Relaxed structures from a DFT study of a vacancy of O in Al2O3 (R-3c)

They can include metastable forms and reference structures, such as a clean host or a free molecule. Learned potentials proposed many of the starting structures, and made any amorphous part.

A periodic cell (Al76O113), relaxed in HSE06:
189
Lattice="4.7596 10.9917 -4.3321 7.1393 -9.6178 -4.3321 -11.8989 -1.374 -4.3321" pbc="T T T"
Al 0 0 -11.072
Al 0.001 -2.748 -10.593
Al -2.378 1.377 -10.59
Al 2.379 1.373 -10.589
O -3.109 -5.384 -9.747
O -0.922 -4.123 -9.748
O -3.107 -2.86 -9.748
O 1.652 -2.86 -9.749
O -0.728 -1.262 -9.748
O 4.031 -1.262 -9.747
O -3.301 0.001 -9.748
O 1.457 0 -9.747
O 6.216 -0.001 -9.747
O -0.728 1.263 -9.747
O 4.031 1.262 -9.748
O -3.11 2.862 -9.748
O 1.652 2.86 -9.747
O -0.923 4.123 -9.747
O -3.109 5.389 -9.749
Al -4.761 -5.495 -8.905
Al 0 -5.495 -8.905
Al -2.378 -1.374 -8.906
Al 2.379 -1.373 -8.905
Al 7.139 -1.375 -8.907
Al 0 2.748 -8.903
Al 4.76 2.747 -8.904
Al -4.761 2.753 -8.907
Al -2.379 6.87 -8.904
Al -4.761 -8.243 -8.423
Al -2.38 -4.122 -8.425
Al 2.38 -4.122 -8.425
Al -4.755 0.002 -8.426
Al 0.001 0 -8.423
Al 4.758 0 -8.423
Al 9.521 -0.001 -8.424
Al -2.379 4.122 -8.424
Al 2.381 4.119 -8.421
Al -4.764 8.242 -8.44
O -3.838 -9.616 -7.58
O -6.412 -8.353 -7.581
O -1.65 -8.356 -7.582
O -4.032 -6.756 -7.58
O 0.729 -6.758 -7.581
O -6.218 -5.492 -7.582
O -1.458 -5.496 -7.581
O 3.303 -5.495 -7.582
O -4.033 -4.232 -7.582
O 0.729 -4.234 -7.582
O 5.491 -4.235 -7.582
O -6.425 -2.626 -7.583
O -1.652 -2.636 -7.582
O 3.11 -2.636 -7.581
O 7.869 -2.637 -7.581
O -3.84 -1.374 -7.582
O 0.922 -1.376 -7.583
O 5.682 -1.374 -7.58
O 10.442 -1.376 -7.582
O -6.424 -0.121 -7.58
O -1.652 -0.112 -7.582
O 3.108 -0.111 -7.578
O 7.869 -0.113 -7.582
O -4.032 1.485 -7.581
O 0.728 1.484 -7.58
O 5.49 1.485 -7.58
O 10.247 1.487 -7.581
O -6.218 2.746 -7.582
O -1.457 2.748 -7.581
O 3.305 2.745 -7.577
O 8.062 2.75 -7.581
O -4.031 4.01 -7.582
O 0.73 4.008 -7.581
O 5.49 4.01 -7.58
O -6.411 5.607 -7.582
O -1.65 5.608 -7.582
O 3.11 5.606 -7.58
O -3.835 6.872 -7.585
O 0.923 6.867 -7.581
O -6.412 8.134 -7.583
O -1.65 8.132 -7.582
O -4.032 9.729 -7.584
Al -7.143 -6.866 -6.739
Al -2.38 -6.87 -6.738
Al 2.38 -6.869 -6.738
Al 4.762 -2.75 -6.742
Al 9.522 -2.751 -6.741
Al -4.755 -2.748 -6.737
Al 0 -2.748 -6.739
Al -7.144 1.375 -6.738
Al -2.379 1.375 -6.739
Al 2.376 1.375 -6.723
Al 7.143 1.375 -6.742
Al -4.759 5.498 -6.742
Al 0.001 5.493 -6.738
Al 4.763 5.497 -6.738
Al -2.382 9.617 -6.74
Al 2.379 -9.618 -6.256
Al -4.76 -5.497 -6.257
Al 0 -5.496 -6.257
Al 4.76 -5.496 -6.258
Al -2.378 -1.373 -6.257
Al 2.38 -1.376 -6.259
Al 7.144 -1.376 -6.261
Al -9.521 2.747 -6.258
Al -4.76 2.748 -6.258
Al 0.005 2.744 -6.253
Al 4.761 2.749 -6.258
Al -2.379 6.87 -6.258
Al 2.38 6.865 -6.255
Al 7.135 6.893 -6.256
Al -7.125 -1.373 -6.248
O 4.03 -9.73 -5.414
O 1.651 -8.132 -5.415
O 6.409 -8.131 -5.414
O -0.922 -6.871 -5.414
O 3.837 -6.869 -5.415
O -3.108 -5.608 -5.415
O 1.651 -5.607 -5.415
O 6.41 -5.607 -5.415
O -5.488 -4.007 -5.418
O -0.728 -4.01 -5.416
O 4.031 -4.007 -5.417
O -8.055 -2.737 -5.419
O -3.301 -2.749 -5.415
O 1.457 -2.749 -5.417
O 6.216 -2.744 -5.414
O -10.248 -1.476 -5.417
O -5.482 -1.485 -5.415
O -0.729 -1.486 -5.416
O 4.029 -1.48 -5.408
O -7.871 0.107 -5.422
O -3.109 0.112 -5.415
O 1.652 0.101 -5.413
O 6.418 0.111 -5.416
O -10.443 1.376 -5.413
O -5.684 1.371 -5.417
O -0.924 1.373 -5.415
O 3.845 1.363 -5.412
O -7.868 2.634 -5.414
O -3.11 2.636 -5.415
O 1.653 2.622 -5.415
O 6.411 2.634 -5.412
O -5.488 4.233 -5.416
O -0.728 4.232 -5.415
O 4.032 4.23 -5.413
O -3.302 5.496 -5.416
O 1.459 5.489 -5.414
O 6.217 5.501 -5.417
O -0.728 6.757 -5.416
O 4.031 6.757 -5.415
O 1.651 8.354 -5.416
O 6.412 8.369 -5.416
O 3.835 9.618 -5.415
Al 4.759 -8.244 -4.573
Al -2.378 -4.123 -4.572
Al 2.379 -4.12 -4.573
Al -9.52 0.002 -4.572
Al -4.757 0.002 -4.57
Al -0.001 0.001 -4.572
Al 4.776 0 -4.583
Al -2.379 4.121 -4.574
Al 2.378 4.098 -4.574
Al 4.765 8.245 -4.577
Al 2.38 -6.866 -4.091
Al -4.757 -2.749 -4.089
Al 0.001 -2.746 -4.091
Al 4.755 -2.748 -4.094
Al -7.138 1.376 -4.089
Al -2.38 1.374 -4.091
Al 0.005 5.492 -4.093
Al 4.756 5.495 -4.092
Al 2.417 1.301 -4.041
O 3.108 -5.377 -3.251
O 3.109 -2.847 -3.254
O 0.725 -1.258 -3.252
O -6.218 -0.001 -3.251
O 0.923 -4.118 -3.249
O -1.651 -2.861 -3.249
O -4.031 -1.262 -3.248
O -1.461 -0.001 -3.249
O -4.032 1.262 -3.249
O 0.725 1.257 -3.246
O 3.109 2.848 -3.245
O -1.651 2.86 -3.249
O 0.923 4.118 -3.248
O 3.108 5.377 -3.247
Al 2.416 -1.301 -2.458
Al -2.38 -1.376 -2.406
Al 0.001 2.745 -2.407
Al -0.002 -0.002 -1.926

A periodic cell (Al76O113, charge +2), relaxed in HSE06:
189
Lattice="4.7596 10.9917 -4.3321 7.1393 -9.6178 -4.3321 -11.8989 -1.374 -4.3321" pbc="T T T"
Al -0.025 -0.011 -11.079
Al -2.394 1.377 -10.585
Al 2.37 1.364 -10.58
Al 0.138 -2.764 -10.463
O -0.949 -4.104 -9.807
O -3.085 -2.888 -9.802
O -0.762 -1.325 -9.814
O -3.304 -0.004 -9.753
O 1.442 -0.032 -9.756
O -0.735 1.234 -9.754
O -3.116 2.861 -9.752
O -3.1 5.381 -9.751
O -3.12 -5.469 -9.679
O 1.722 -2.858 -9.721
O 4.048 -1.261 -9.739
O 6.231 0.009 -9.747
O 4.028 1.258 -9.745
O 1.649 2.85 -9.743
O -0.924 4.112 -9.746
Al -4.791 -5.52 -8.873
Al 0.006 -5.51 -8.906
Al -2.385 -1.38 -8.91
Al 2.414 -1.354 -8.876
Al 7.125 -1.378 -8.905
Al -0.001 2.741 -8.906
Al 4.753 2.75 -8.907
Al -4.77 2.756 -8.908
Al -2.373 6.866 -8.909
Al 9.375 0.209 -8.584
Al -4.749 -8.255 -8.415
Al 2.402 -4.121 -8.407
Al -4.756 0.003 -8.421
Al 0.011 0.008 -8.414
Al 4.771 0.012 -8.421
Al -2.376 4.119 -8.426
Al 2.38 4.125 -8.414
Al -4.731 8.249 -8.429
Al -2.383 -4.126 -8.345
O -3.847 -9.642 -7.577
O -6.409 -8.364 -7.581
O -1.659 -8.366 -7.579
O -4.038 -6.77 -7.562
O 0.725 -6.753 -7.591
O -6.217 -5.497 -7.577
O -1.452 -5.496 -7.581
O 3.304 -5.493 -7.588
O -4.033 -4.235 -7.575
O 0.723 -4.225 -7.606
O 5.496 -4.232 -7.582
O -6.407 -2.634 -7.582
O -1.644 -2.639 -7.59
O 3.121 -2.63 -7.57
O 7.897 -2.644 -7.573
O -3.83 -1.388 -7.599
O 0.922 -1.377 -7.593
O 5.706 -1.37 -7.58
O -6.406 -0.111 -7.584
O -1.645 -0.124 -7.599
O 3.116 -0.107 -7.578
O 7.895 -0.101 -7.589
O -4.034 1.489 -7.585
O 0.733 1.485 -7.584
O 5.492 1.491 -7.582
O 10.224 1.466 -7.598
O -1.456 2.742 -7.588
O -6.225 2.762 -7.581
O 3.305 2.754 -7.574
O 8.061 2.752 -7.595
O -4.04 4.016 -7.593
O 0.73 4.011 -7.58
O 5.487 4.014 -7.578
O -1.653 5.61 -7.581
O 3.113 5.621 -7.564
O -6.507 5.667 -7.568
O -3.854 6.868 -7.581
O 0.927 6.884 -7.564
O -6.509 8.067 -7.593
O -1.656 8.129 -7.579
O -4.042 9.716 -7.569
Al 2.376 -6.861 -6.75
Al -7.134 -6.873 -6.737
Al -2.382 -6.883 -6.729
Al -4.763 -2.746 -6.736
Al 0.009 -2.745 -6.734
Al 4.769 -2.748 -6.735
Al -7.128 1.371 -6.742
Al -2.378 1.371 -6.749
Al 2.383 1.379 -6.736
Al 7.13 1.393 -6.73
Al -4.729 5.481 -6.735
Al 0.001 5.493 -6.744
Al 4.766 5.491 -6.745
Al -2.382 9.614 -6.734
Al 9.376 -2.958 -6.579
Al 2.346 -9.593 -6.291
Al -0.002 -5.496 -6.254
Al 4.762 -5.484 -6.267
Al -7.133 -1.371 -6.258
Al -2.377 -1.375 -6.259
Al 7.127 -1.365 -6.255
Al -4.759 2.745 -6.262
Al -0.001 2.746 -6.26
Al 4.753 2.756 -6.254
Al 7.169 6.85 -6.286
Al -2.37 6.87 -6.255
Al 2.372 6.876 -6.252
Al -4.758 -5.503 -6.238
Al 2.391 -1.372 -6.246
Al -9.518 2.661 -6.244
O 4.017 -9.648 -5.484
O 1.641 -8.118 -5.424
O 6.403 -8.138 -5.415
O -0.927 -6.868 -5.413
O 3.825 -6.842 -5.425
O -3.106 -5.608 -5.407
O 1.646 -5.596 -5.421
O 6.406 -5.622 -5.41
O -5.482 -4.011 -5.41
O -0.727 -4.007 -5.416
O 4.04 -4.004 -5.419
O 6.234 -2.753 -5.414
O -8.051 -2.743 -5.413
O -3.297 -2.748 -5.416
O 1.46 -2.745 -5.416
O -10.257 -1.511 -5.395
O -5.483 -1.486 -5.42
O -0.725 -1.487 -5.415
O 4.045 -1.48 -5.416
O -7.872 0.109 -5.414
O -3.106 0.109 -5.425
O 1.654 0.109 -5.412
O 6.418 0.117 -5.421
O -10.451 1.339 -5.406
O -5.688 1.377 -5.424
O -0.924 1.371 -5.42
O 3.838 1.381 -5.412
O -7.872 2.633 -5.415
O -3.109 2.637 -5.425
O 1.649 2.634 -5.412
O 6.407 2.645 -5.417
O -0.724 4.233 -5.416
O -5.495 4.251 -5.436
O 4.023 4.261 -5.406
O -3.289 5.49 -5.42
O 1.458 5.502 -5.408
O 6.199 5.525 -5.403
O -0.719 6.759 -5.41
O 1.672 8.384 -5.36
O 6.479 8.352 -5.44
O 3.81 9.597 -5.355
O 3.996 6.818 -5.348
Al 4.895 8.257 -4.698
Al 4.756 -8.161 -4.586
Al -2.378 -4.122 -4.572
Al 2.389 -4.118 -4.586
Al -9.517 -0.017 -4.561
Al -4.762 0.005 -4.593
Al 0.003 0.003 -4.579
Al 4.764 0.006 -4.573
Al -2.375 4.116 -4.581
Al 2.367 4.118 -4.576
Al 2.365 -6.863 -4.1
Al -4.766 -2.75 -4.095
Al 0.007 -2.75 -4.097
Al 4.765 -2.742 -4.092
Al -7.147 1.369 -4.091
Al -2.385 1.379 -4.103
Al 2.38 1.372 -4.093
Al -0.004 5.482 -4.103
Al 4.736 5.501 -4.08
O 3.109 -5.386 -3.253
O 3.115 -2.861 -3.263
O -4.037 -1.263 -3.255
O -6.225 -0.004 -3.255
O -4.044 1.269 -3.271
O -1.656 2.858 -3.253
O 0.918 -4.116 -3.236
O -1.646 -2.857 -3.241
O 0.723 -1.27 -3.226
O -1.452 -0.003 -3.25
O 3.305 0.005 -3.249
O 0.729 1.257 -3.244
O 3.111 2.862 -3.247
O 0.924 4.117 -3.237
O 3.086 5.4 -3.23
Al -2.386 -1.371 -2.485
Al 2.402 -1.371 -2.426
Al -0.015 2.742 -2.408
Al 0.005 0.008 -1.926

A periodic cell (Al76O113, charge -2), relaxed in HSE06:
189
Lattice="4.7596 10.9917 -4.3321 7.1393 -9.6178 -4.3321 -11.8989 -1.374 -4.3321" pbc="T T T"
Al -0.002 -0.003 -11.076
Al -0.001 -2.753 -10.594
Al -2.38 1.371 -10.592
Al 2.386 1.365 -10.591
O -3.101 -5.4 -9.757
O -0.913 -4.137 -9.755
O -3.084 -2.887 -9.792
O -0.732 -1.273 -9.764
O -3.306 -0.002 -9.772
O 1.453 -0.008 -9.752
O 6.228 0.011 -9.753
O -0.725 1.256 -9.761
O 1.644 -2.849 -9.747
O 4.032 -1.252 -9.748
O 4.001 1.257 -9.701
O 1.647 2.839 -9.747
O -3.113 2.851 -9.737
O -0.927 4.109 -9.742
O -3.112 5.377 -9.741
Al -4.754 -5.502 -8.908
Al 0.005 -5.518 -8.903
Al -2.39 -1.381 -8.916
Al 2.381 -1.367 -8.903
Al 7.139 -1.35 -8.922
Al -4.76 2.745 -8.879
Al -0.009 2.732 -8.898
Al 4.756 2.746 -8.897
Al -2.378 6.862 -8.907
Al -4.762 -8.256 -8.424
Al -2.378 -4.138 -8.44
Al 2.372 -4.106 -8.419
Al -4.749 -0.022 -8.44
Al -0.01 -0.003 -8.427
Al 4.762 0.012 -8.428
Al 9.516 0.011 -8.449
Al -2.377 4.098 -8.399
Al 2.372 4.102 -8.429
Al -4.757 8.251 -8.426
O -3.902 -1.507 -7.787
O -3.835 -9.624 -7.585
O -6.407 -8.359 -7.566
O -1.635 -8.366 -7.589
O -4.031 -6.78 -7.581
O 0.729 -6.739 -7.573
O -6.224 -5.513 -7.587
O -1.465 -5.505 -7.582
O -4.039 -4.278 -7.612
O 0.723 -4.228 -7.58
O 5.502 -4.2 -7.579
O -6.429 -2.654 -7.598
O -1.644 -2.663 -7.594
O 3.105 -2.621 -7.579
O 7.874 -2.631 -7.594
O 0.923 -1.375 -7.584
O 5.682 -1.369 -7.591
O 10.445 -1.375 -7.599
O -6.404 -0.125 -7.596
O -1.648 -0.123 -7.624
O 3.107 -0.11 -7.573
O 7.872 -0.113 -7.589
O 0.74 1.482 -7.596
O 5.481 1.494 -7.571
O 10.249 1.486 -7.59
O -1.454 2.729 -7.572
O 8.062 2.749 -7.569
O -6.208 2.751 -7.588
O 3.298 2.753 -7.569
O -4.042 4.019 -7.596
O 0.727 4.009 -7.579
O 5.479 4.022 -7.551
O -6.408 5.611 -7.581
O -1.656 5.601 -7.572
O 3.104 5.597 -7.581
O -3.837 6.875 -7.585
O 0.917 6.868 -7.576
O -6.409 8.132 -7.587
O -1.641 8.133 -7.591
O -4.033 9.722 -7.573
O 3.3 -5.431 -7.536
O -4.017 1.453 -7.547
Al -4.761 -2.778 -6.777
Al 9.524 -2.749 -6.75
Al -7.144 -6.875 -6.725
Al -2.374 -6.898 -6.749
Al 2.355 -6.789 -6.667
Al 0.005 -2.749 -6.735
Al 4.758 -2.728 -6.738
Al -7.104 1.37 -6.723
Al 2.373 1.375 -6.734
Al 7.136 1.37 -6.747
Al -4.752 5.497 -6.733
Al 0.001 5.502 -6.738
Al 4.754 5.504 -6.729
Al -2.367 9.629 -6.731
Al -2.383 1.295 -6.609
Al 2.357 -9.552 -6.374
Al -4.759 -5.514 -6.257
Al -0.018 -5.498 -6.261
Al -2.402 -1.474 -6.259
Al -7.111 -1.377 -6.25
Al 2.372 -1.366 -6.253
Al 7.146 -1.372 -6.267
Al -9.498 2.734 -6.256
Al -0.016 2.752 -6.264
Al -2.373 6.892 -6.267
Al 2.375 6.886 -6.266
Al 4.76 -5.482 -6.241
Al -4.729 2.741 -6.213
Al 4.76 2.751 -6.248
Al 7.138 6.87 -6.246
O -3.324 -2.949 -5.473
O -5.456 -1.528 -5.468
O 6.381 0.116 -5.466
O 4.028 -9.736 -5.416
O 6.404 -8.122 -5.415
O -0.927 -6.877 -5.411
O -3.111 -5.659 -5.413
O 1.628 -5.579 -5.391
O 6.42 -5.601 -5.415
O -5.52 -4.049 -5.432
O -0.725 -4.026 -5.41
O 4.034 -3.992 -5.402
O 1.471 -2.753 -5.413
O -8.062 -2.748 -5.416
O 6.221 -2.745 -5.422
O -10.244 -1.478 -5.414
O -0.692 -1.516 -5.418
O 4.026 -1.481 -5.42
O -7.849 0.097 -5.417
O 1.643 0.116 -5.409
O -10.436 1.371 -5.417
O -5.655 1.354 -5.445
O -0.89 1.379 -5.439
O 3.832 1.378 -5.412
O -7.852 2.628 -5.421
O 1.65 2.643 -5.417
O 6.414 2.638 -5.405
O -3.09 2.85 -5.443
O 4.029 4.236 -5.408
O -5.487 4.25 -5.41
O -0.704 4.263 -5.407
O 1.472 5.506 -5.414
O 6.212 5.5 -5.407
O -3.306 5.558 -5.404
O -0.723 6.772 -5.42
O 4.029 6.761 -5.418
O 1.649 8.365 -5.431
O 6.412 8.358 -5.411
O 3.844 9.62 -5.42
O 1.63 -8.096 -5.347
O 3.847 -6.791 -5.321
Al -4.121 -0.13 -5.087
Al 4.738 -8.237 -4.586
Al -2.379 -4.173 -4.571
Al 2.379 -4.112 -4.556
Al -9.491 0.012 -4.568
Al -0.047 0.016 -4.575
Al 4.759 -0.001 -4.574
Al 2.382 4.122 -4.571
Al -2.362 4.203 -4.56
Al 4.758 8.25 -4.576
Al 2.37 -6.872 -4.061
Al 4.757 -2.756 -4.093
Al -4.747 -2.725 -4.134
Al -0.003 -2.74 -4.093
Al -7.015 1.31 -4.09
Al 2.375 1.373 -4.089
Al 0.018 5.51 -4.097
Al 4.767 5.494 -4.087
Al -2.545 1.475 -4.034
O -1.652 -2.864 -3.254
O -3.972 -1.222 -3.344
O 3.303 0.002 -3.251
O 0.932 4.127 -3.251
O 3.116 5.384 -3.253
O 3.093 -5.374 -3.222
O 0.916 -4.112 -3.238
O 3.107 -2.857 -3.243
O 0.735 -1.259 -3.244
O -1.444 0.017 -3.249
O 0.732 1.275 -3.244
O -1.652 2.908 -3.234
O 3.121 2.857 -3.246
O -6.277 0.012 -3.134
O -4.009 1.419 -2.992
Al 2.383 -1.364 -2.405
Al -2.381 -1.345 -2.436
Al -0.004 2.757 -2.411
Al -0.003 0.008 -1.935

A periodic cell (Al76O113, charge +1, net moment 1 μB), relaxed in HSE06:
189
Lattice="4.7596 10.9917 -4.3321 7.1393 -9.6178 -4.3321 -11.8989 -1.374 -4.3321" pbc="T T T"
Al -0.015 -0.004 -11.075
Al -2.389 1.376 -10.587
Al 2.374 1.369 -10.586
Al 0.076 -2.757 -10.523
O -0.93 -4.108 -9.772
O -3.099 -2.867 -9.771
O -0.745 -1.293 -9.781
O -3.305 -0.001 -9.75
O 1.448 -0.017 -9.754
O -0.733 1.248 -9.751
O -3.104 5.383 -9.75
O -3.109 -5.405 -9.729
O 1.684 -2.859 -9.735
O 4.037 -1.262 -9.744
O 6.222 0.002 -9.747
O 4.028 1.259 -9.747
O -3.113 2.861 -9.749
O 1.649 2.855 -9.747
O -0.923 4.117 -9.749
Al -4.771 -5.504 -8.895
Al 0.003 -5.504 -8.904
Al -2.384 -1.375 -8.909
Al 2.397 -1.364 -8.89
Al 7.13 -1.378 -8.904
Al -0.001 2.745 -8.907
Al 4.756 2.748 -8.906
Al -4.766 2.752 -8.907
Al -2.377 6.868 -8.908
Al 9.46 0.078 -8.493
Al -4.756 -8.248 -8.422
Al -2.383 -4.122 -8.39
Al 2.391 -4.123 -8.415
Al -4.76 0.002 -8.422
Al 0.004 0.003 -8.42
Al 4.764 0.005 -8.423
Al -2.379 4.12 -8.426
Al 2.379 4.123 -8.42
Al -4.746 8.248 -8.427
O -3.843 -9.629 -7.581
O -6.41 -8.362 -7.582
O -1.655 -8.361 -7.581
O -4.032 -6.761 -7.578
O 0.727 -6.757 -7.586
O -6.216 -5.497 -7.581
O -1.455 -5.495 -7.584
O 3.302 -5.497 -7.584
O -4.032 -4.233 -7.58
O 0.726 -4.231 -7.593
O 5.49 -4.234 -7.582
O -6.41 -2.634 -7.582
O -1.649 -2.637 -7.586
O 3.113 -2.634 -7.576
O 7.874 -2.639 -7.578
O -3.835 -1.379 -7.59
O 0.921 -1.376 -7.588
O 5.689 -1.373 -7.581
O -6.41 -0.11 -7.582
O -1.649 -0.118 -7.591
O 3.11 -0.11 -7.581
O 7.874 -0.108 -7.585
O -4.034 1.488 -7.583
O 0.73 1.485 -7.584
O 5.488 1.489 -7.582
O 10.237 1.474 -7.589
O -1.458 2.745 -7.585
O 8.061 2.749 -7.587
O -6.223 2.757 -7.581
O 3.303 2.751 -7.579
O -4.037 4.014 -7.588
O 0.728 4.01 -7.582
O 5.487 4.012 -7.58
O -6.464 5.642 -7.575
O -1.654 5.608 -7.582
O 3.11 5.614 -7.573
O -3.848 6.869 -7.582
O 0.924 6.875 -7.574
O -6.464 8.096 -7.588
O -1.655 8.13 -7.581
O -4.038 9.722 -7.576
Al -7.136 -6.872 -6.74
Al -2.38 -6.876 -6.736
Al 2.378 -6.869 -6.743
Al 9.46 -2.827 -6.67
Al -4.762 -2.747 -6.738
Al 0.003 -2.747 -6.737
Al 4.763 -2.749 -6.737
Al -7.136 1.374 -6.74
Al -2.38 1.372 -6.744
Al 2.38 1.376 -6.738
Al 7.134 1.383 -6.735
Al -4.745 5.488 -6.737
Al -0.001 5.494 -6.742
Al 4.763 5.494 -6.743
Al -2.381 9.616 -6.737
Al 2.367 -9.611 -6.269
Al -4.759 -5.499 -6.251
Al 0 -5.496 -6.256
Al 4.76 -5.493 -6.262
Al -7.136 -1.372 -6.258
Al -2.379 -1.375 -6.259
Al 2.384 -1.374 -6.252
Al 7.131 -1.368 -6.258
Al -9.521 2.717 -6.254
Al -4.76 2.746 -6.259
Al -0.002 2.747 -6.259
Al 4.755 2.752 -6.257
Al -2.376 6.87 -6.257
Al 2.375 6.871 -6.255
Al 7.155 6.859 -6.273
O 4.029 -9.71 -5.435
O 1.648 -8.128 -5.418
O 6.407 -8.136 -5.415
O -0.925 -6.869 -5.415
O 3.833 -6.862 -5.419
O -3.107 -5.608 -5.413
O 1.649 -5.604 -5.418
O 6.41 -5.613 -5.414
O -5.486 -4.011 -5.414
O -0.728 -4.009 -5.416
O 4.034 -4.009 -5.418
O -8.058 -2.746 -5.415
O -3.3 -2.748 -5.416
O 1.457 -2.747 -5.416
O 6.223 -2.749 -5.415
O -10.253 -1.498 -5.405
O -5.486 -1.486 -5.417
O -0.728 -1.487 -5.416
O 4.036 -1.484 -5.416
O -7.871 0.111 -5.415
O -3.108 0.11 -5.419
O 1.652 0.11 -5.415
O 6.412 0.115 -5.418
O -10.446 1.362 -5.412
O -5.685 1.375 -5.418
O -0.924 1.372 -5.418
O 3.836 1.378 -5.414
O -7.871 2.636 -5.416
O -3.11 2.636 -5.419
O 1.649 2.635 -5.415
O 6.407 2.641 -5.416
O -5.493 4.243 -5.427
O -0.728 4.233 -5.417
O 4.026 4.248 -5.412
O -3.298 5.493 -5.418
O 1.456 5.498 -5.413
O 6.207 5.512 -5.409
O -0.726 6.757 -5.414
O 4.014 6.788 -5.382
O 1.66 8.363 -5.393
O 6.443 8.354 -5.428
O 3.829 9.603 -5.391
Al 4.757 -8.215 -4.578
Al -2.38 -4.122 -4.573
Al 2.384 -4.121 -4.58
Al -9.519 -0.005 -4.569
Al -4.761 0.001 -4.581
Al 0.001 0 -4.577
Al 4.76 0.003 -4.573
Al -2.378 4.118 -4.577
Al 2.372 4.12 -4.576
Al 4.835 8.251 -4.641
Al 2.374 -6.868 -4.095
Al -4.763 -2.75 -4.094
Al 0.002 -2.749 -4.095
Al 4.762 -2.745 -4.093
Al -7.143 1.37 -4.091
Al -2.382 1.375 -4.096
Al 2.379 1.374 -4.093
Al -0.004 5.489 -4.097
Al 4.745 5.498 -4.088
O 3.109 -5.385 -3.251
O 3.111 -2.861 -3.256
O -4.034 -1.264 -3.251
O -6.22 -0.003 -3.251
O -4.034 1.261 -3.255
O -1.653 2.858 -3.251
O 0.92 -4.119 -3.243
O -1.649 -2.859 -3.246
O 0.726 -1.266 -3.239
O -1.455 -0.003 -3.248
O 3.303 0.003 -3.249
O 0.728 1.259 -3.247
O 3.108 2.864 -3.249
O 0.923 4.12 -3.245
O 3.099 5.394 -3.242
Al -2.384 -1.375 -2.441
Al 2.391 -1.372 -2.418
Al -0.006 2.746 -2.408
Al 0.003 0.005 -1.928
